Relaxed structures: Pm-3m NdB6(111) on P-6m2 MoP(0001)

4 cells of NdB6(111) on 13 of MoP(0001), with [01-1] along [7-5-20]; the film is strained by −0.2% and −0.2% in the plane and +0.3% along its normal. The learned potential PET-MAD placed the film on the substrate, for up to three pairs of terminations. DFT then relaxed up to 6 Å on each side of the interface, with the rest of the substrate held and the rest of the film rigid, and the same atoms of each slab alone.

The interface (120 B, 52 Mo, 20 Nd and 52 P atoms), relaxed in r2SCAN+rVV10:
244
Lattice="-3.2292 11.1863 0 -8.073 -8.3897 0 0 0 38.4" pbc="T T F"
P -8.072 -6.528 7.488
P -6.458 -3.731 7.488
P -8.072 -0.935 7.488
P -4.843 -0.935 7.488
P -1.614 -0.935 7.488
P -9.687 1.862 7.488
P -6.458 1.862 7.488
P -3.228 1.862 7.488
P -8.072 4.658 7.488
P -4.843 4.659 7.488
P -1.614 4.658 7.488
P -6.458 7.455 7.488
P -3.228 7.455 7.488
Mo -6.459 -5.596 9.079
Mo -8.073 -2.8 9.079
Mo -4.844 -2.8 9.079
Mo -9.688 -0.003 9.079
Mo -6.459 -0.003 9.079
Mo -3.23 -0.003 9.079
Mo -8.073 2.793 9.079
Mo -4.844 2.793 9.079
Mo -1.615 2.793 9.079
Mo -6.459 5.59 9.079
Mo -3.23 5.59 9.079
Mo -4.844 8.386 9.079
Mo -3.23 11.183 9.079
P -8.073 -6.526 10.667
P -6.458 -3.729 10.667
P -8.073 -0.932 10.667
P -4.844 -0.932 10.667
P -1.615 -0.932 10.667
P -9.688 1.864 10.667
P -6.458 1.864 10.667
P -3.229 1.864 10.667
P -8.073 4.661 10.667
P -4.844 4.661 10.667
P -1.615 4.661 10.667
P -6.458 7.457 10.667
P -3.229 7.457 10.667
Mo -6.458 -5.593 12.263
Mo -8.073 -2.797 12.263
Mo -4.844 -2.797 12.263
Mo -9.688 0 12.263
Mo -6.458 0 12.263
Mo -3.229 0 12.263
Mo 0 0 12.263
Mo -8.073 2.797 12.263
Mo -4.844 2.797 12.263
Mo -1.615 2.797 12.263
Mo -6.458 5.593 12.263
Mo -3.229 5.593 12.263
Mo -4.844 8.39 12.263
P -4.848 -0.937 13.838
P -1.607 -0.941 13.849
P -6.452 1.883 13.843
P -3.225 1.865 13.845
P -6.467 7.473 13.84
P -8.08 -6.536 13.857
P -6.488 -3.737 13.853
P -8.1 -0.928 13.856
P -9.674 1.872 13.86
P -8.08 4.671 13.854
P -4.838 4.677 13.851
P -1.622 4.665 13.863
P -3.224 7.46 13.865
Mo -6.478 -5.592 15.449
Mo -8.1 -2.794 15.447
Mo -4.905 -2.801 15.405
Mo -6.467 0.014 15.429
Mo -3.229 -0.015 15.404
Mo -11.289 2.774 15.447
Mo -8.046 2.816 15.435
Mo -4.817 2.81 15.407
Mo -6.467 5.625 15.435
Mo -4.843 8.375 15.43
Mo -9.699 0.04 15.459
Mo -1.612 2.795 15.453
Mo -3.229 5.615 15.466
P -1.606 -0.959 17.046
P -8.046 -0.86 17.041
P -4.912 -0.912 16.994
P -6.366 1.817 17.023
P -3.186 1.791 17.041
P -6.548 7.481 16.992
P -8.095 -6.59 17.082
P -6.573 -3.744 17.142
P -9.603 2.004 17.128
P -1.629 4.639 17.11
P -8.066 4.74 17.078
P -4.863 4.755 17.074
P -3.285 7.456 17.18
Mo -4.899 -2.721 18.48
Mo -3.294 -0.18 18.498
Mo -7.681 2.949 18.529
Mo -4.718 2.873 18.474
Mo -6.557 -5.725 18.639
Mo -8.277 -2.568 18.597
Mo -9.61 0.116 18.552
Mo -1.568 2.748 18.618
Mo -6.518 5.667 18.643
Mo -5.131 8.417 18.553
Mo -3.242 11.137 18.609
Mo -3.188 5.484 18.688
Mo -6.506 0.024 18.761
B -9.704 -1.551 20.225
B -8.041 -6.925 20.253
B -8.359 -5.205 20.348
B -4.396 -1.245 20.278
B -8.301 -0.507 20.263
B -4.498 3.955 20.348
B -6.296 4.18 20.285
B -3.747 -2.905 20.361
B -2.695 -1.553 20.355
B -5.761 2.632 20.379
B -9.935 0.124 20.649
B -6.874 -5.774 20.773
Nd -6.77 -2.893 21.143
Nd -2.954 1.34 21.112
Nd -8.734 2.79 21.148
Nd -4.466 7.03 21.177
B -7.101 0.015 21.322
B -0.242 0.062 21.283
B -1.447 3.943 21.28
B -3.2 4.353 21.345
B -7.02 5.313 21.317
B -1.973 5.59 21.273
B -4.169 -4.183 21.38
B -1.434 -1.213 21.368
B -5.372 -0.362 21.354
B -5.94 1.345 21.364
B -2.91 9.533 21.433
B -5.472 -5.433 21.478
B -9.222 -3.46 22.744
B -6.366 -0.604 22.808
B -1.195 -0.204 22.798
B -5.177 0.677 22.79
B -6.909 1.056 22.785
B -10.825 2.178 22.839
B -2.363 3.639 22.768
B -7.922 5.039 22.847
B -2.851 5.327 22.806
B -6.7 6.26 22.831
B -3.952 9.29 22.833
B -5.148 -4.442 22.863
Nd -3.656 -1.889 23.191
Nd -9.342 -0.558 23.217
Nd -5.37 3.673 23.189
Nd -7.774 -6.056 23.265
B -6.177 -3.549 23.824
B -7.919 -3.134 23.766
B -6.681 -1.872 23.811
B -2.184 0.678 23.79
B -3.9 1.089 23.793
B -7.828 2.032 23.792
B -2.674 2.365 23.794
B -9.53 2.502 23.816
B -8.287 3.739 23.811
B -3.761 6.266 23.822
B -5.454 6.674 23.816
B -4.257 7.972 23.825
B -7.187 -3.818 25.231
B -5.973 -2.554 25.24
B -7.682 -2.14 25.218
B -3.144 0.382 25.22
B -1.939 1.662 25.226
B -8.797 1.78 25.233
B -3.642 2.07 25.225
B -7.567 3.026 25.229
B -9.266 3.468 25.241
B -4.742 5.987 25.247
B -3.534 7.247 25.243
B -5.24 7.663 25.239
Nd -6.128 0.434 25.681
Nd -2.091 4.629 25.681
Nd -7.742 6.027 25.681
Nd -3.706 10.222 25.681
B -7.019 -6.79 26.199
B -7.498 -5.115 26.2
B -2.982 -2.595 26.199
B -4.675 -2.173 26.199
B -8.634 -1.197 26.199
B -3.462 -0.92 26.2
B -9.113 0.478 26.2
B -0.639 2.022 26.199
B -4.597 2.998 26.199
B -6.29 3.42 26.199
B -5.076 4.673 26.2
B -2.253 7.615 26.199
B -7.991 -7.073 27.641
B -6.773 -5.812 27.643
B -8.475 -5.389 27.64
B -3.954 -2.878 27.641
B -2.737 -1.617 27.643
B -9.605 -1.48 27.641
B -4.438 -1.194 27.64
B -8.388 -0.219 27.643
B -10.089 0.204 27.64
B -5.569 2.715 27.641
B -4.352 3.976 27.643
B -6.053 4.399 27.64
Nd -6.931 -2.829 28.071
Nd -2.895 1.366 28.071
Nd -8.546 2.764 28.071
Nd -4.51 6.959 28.071
B -5.476 -5.436 28.625
B -4.277 -4.19 28.623
B -1.44 -1.241 28.625
B -5.411 -0.256 28.621
B -0.24 0.005 28.623
B -7.091 0.157 28.625
B -5.892 1.403 28.623
B -1.374 3.939 28.621
B -3.054 4.352 28.625
B -7.025 5.337 28.621
B -1.855 5.598 28.623
B -2.989 9.532 28.621
B -5.227 -4.475 30.107
B -9.215 -3.484 30.102
B -6.367 -0.525 30.103
B -1.191 -0.28 30.107
B -5.179 0.711 30.102
B -6.842 1.119 30.107
B -10.83 2.109 30.102
B -2.33 3.669 30.103
B -7.981 5.068 30.103
B -2.805 5.314 30.107
B -6.793 6.304 30.102
B -3.945 9.263 30.103
Nd -7.747 -6.097 30.437
Nd -3.71 -1.903 30.437
Nd -9.362 -0.504 30.437
Nd -5.325 3.691 30.437
B -7.828 -3.085 30.847
B -3.791 1.11 30.847
B -9.442 2.508 30.847
B -5.406 6.703 30.847
B -6.268 -3.471 30.852
B -6.71 -1.927 30.854
B -2.231 0.724 30.852
B -7.882 2.122 30.852
B -2.674 2.268 30.854
B -8.325 3.666 30.854
B -3.846 6.317 30.852
B -4.288 7.861 30.854

The strained slab of Pm-3m NdB6(111) alone (120 B and 20 Nd atoms), relaxed in r2SCAN+rVV10:
140
Lattice="-3.2292 11.1863 0 -8.073 -8.3897 0 0 0 24" pbc="T T F"
B -7.999 -6.971 6.877
B -6.879 -5.806 6.874
B -8.447 -5.419 6.875
B -3.962 -2.777 6.877
B -2.843 -1.612 6.874
B -9.613 -1.378 6.877
B -4.41 -1.224 6.875
B -8.494 -0.213 6.874
B -10.061 0.174 6.875
B -5.577 2.817 6.877
B -4.457 3.982 6.874
B -6.025 4.369 6.875
Nd -6.968 -2.8 7.4
Nd -2.932 1.395 7.4
Nd -8.583 2.793 7.4
Nd -4.546 6.988 7.4
B -5.51 -5.412 7.667
B -4.305 -4.16 7.667
B -1.474 -1.217 7.667
B -5.438 -0.237 7.667
B -0.268 0.035 7.667
B -7.125 0.181 7.667
B -5.919 1.433 7.667
B -1.401 3.958 7.667
B -3.088 4.376 7.667
B -7.052 5.357 7.667
B -1.883 5.628 7.667
B -3.016 9.552 7.667
B -5.275 -4.432 9.123
B -9.225 -3.455 9.123
B -6.404 -0.522 9.123
B -1.238 -0.237 9.123
B -5.188 0.74 9.123
B -6.889 1.161 9.123
B -10.839 2.138 9.123
B -2.368 3.673 9.123
B -8.019 5.071 9.123
B -2.853 5.356 9.123
B -6.803 6.333 9.123
B -3.982 9.266 9.123
Nd -7.774 -6.062 9.652
Nd -3.737 -1.867 9.652
Nd -9.389 -0.469 9.652
Nd -5.352 3.726 9.652
B -6.233 -3.506 10.106
B -7.946 -3.084 10.106
B -6.724 -1.813 10.104
B -2.196 0.689 10.106
B -3.909 1.111 10.106
B -7.847 2.087 10.106
B -2.687 2.381 10.104
B -9.561 2.51 10.106
B -8.338 3.78 10.104
B -3.811 6.282 10.106
B -5.524 6.705 10.106
B -4.302 7.975 10.104
B -7.208 -3.779 11.534
B -5.992 -2.516 11.531
B -7.698 -2.096 11.532
B -3.171 0.416 11.534
B -1.956 1.679 11.531
B -8.822 1.814 11.534
B -3.661 2.099 11.532
B -7.607 3.078 11.531
B -9.313 3.497 11.532
B -4.786 6.009 11.534
B -3.57 7.272 11.531
B -5.276 7.692 11.532
Nd -6.157 0.467 11.982
Nd -2.121 4.662 11.982
Nd -7.772 6.06 11.982
Nd -3.735 10.255 11.982
B -7.049 -6.757 12.5
B -7.528 -5.082 12.501
B -3.012 -2.562 12.5
B -4.705 -2.14 12.499
B -8.663 -1.164 12.5
B -3.491 -0.887 12.501
B -9.142 0.511 12.501
B -0.669 2.054 12.499
B -4.627 3.031 12.5
B -6.32 3.453 12.499
B -5.106 4.706 12.501
B -2.283 7.648 12.499
B -8.02 -7.04 13.942
B -6.803 -5.779 13.943
B -8.504 -5.356 13.941
B -3.984 -2.845 13.942
B -2.767 -1.584 13.943
B -9.635 -1.447 13.942
B -4.468 -1.161 13.941
B -8.418 -0.186 13.943
B -10.119 0.237 13.941
B -5.598 2.748 13.942
B -4.381 4.009 13.943
B -6.082 4.432 13.941
Nd -6.961 -2.796 14.372
Nd -2.925 1.399 14.372
Nd -8.576 2.797 14.372
Nd -4.539 6.992 14.372
B -5.506 -5.403 14.925
B -4.307 -4.157 14.924
B -1.469 -1.208 14.925
B -5.44 -0.223 14.922
B -0.27 0.038 14.924
B -7.12 0.19 14.925
B -5.921 1.436 14.924
B -1.404 3.972 14.922
B -3.084 4.385 14.925
B -7.055 5.37 14.922
B -1.885 5.631 14.924
B -3.019 9.565 14.922
B -5.257 -4.442 16.408
B -9.245 -3.451 16.403
B -6.397 -0.493 16.404
B -1.22 -0.247 16.408
B -5.208 0.744 16.403
B -6.872 1.151 16.408
B -10.86 2.142 16.403
B -2.36 3.702 16.404
B -8.011 5.101 16.404
B -2.835 5.346 16.408
B -6.823 6.337 16.403
B -3.975 9.296 16.404
Nd -7.777 -6.065 16.738
Nd -3.74 -1.87 16.738
Nd -9.391 -0.471 16.738
Nd -5.355 3.723 16.738
B -7.858 -3.052 17.147
B -3.821 1.143 17.147
B -9.472 2.541 17.147
B -5.436 6.736 17.147
B -6.298 -3.438 17.153
B -6.74 -1.894 17.154
B -2.261 0.756 17.153
B -7.912 2.155 17.153
B -2.703 2.301 17.154
B -8.354 3.699 17.154
B -3.876 6.35 17.153
B -4.318 7.894 17.154
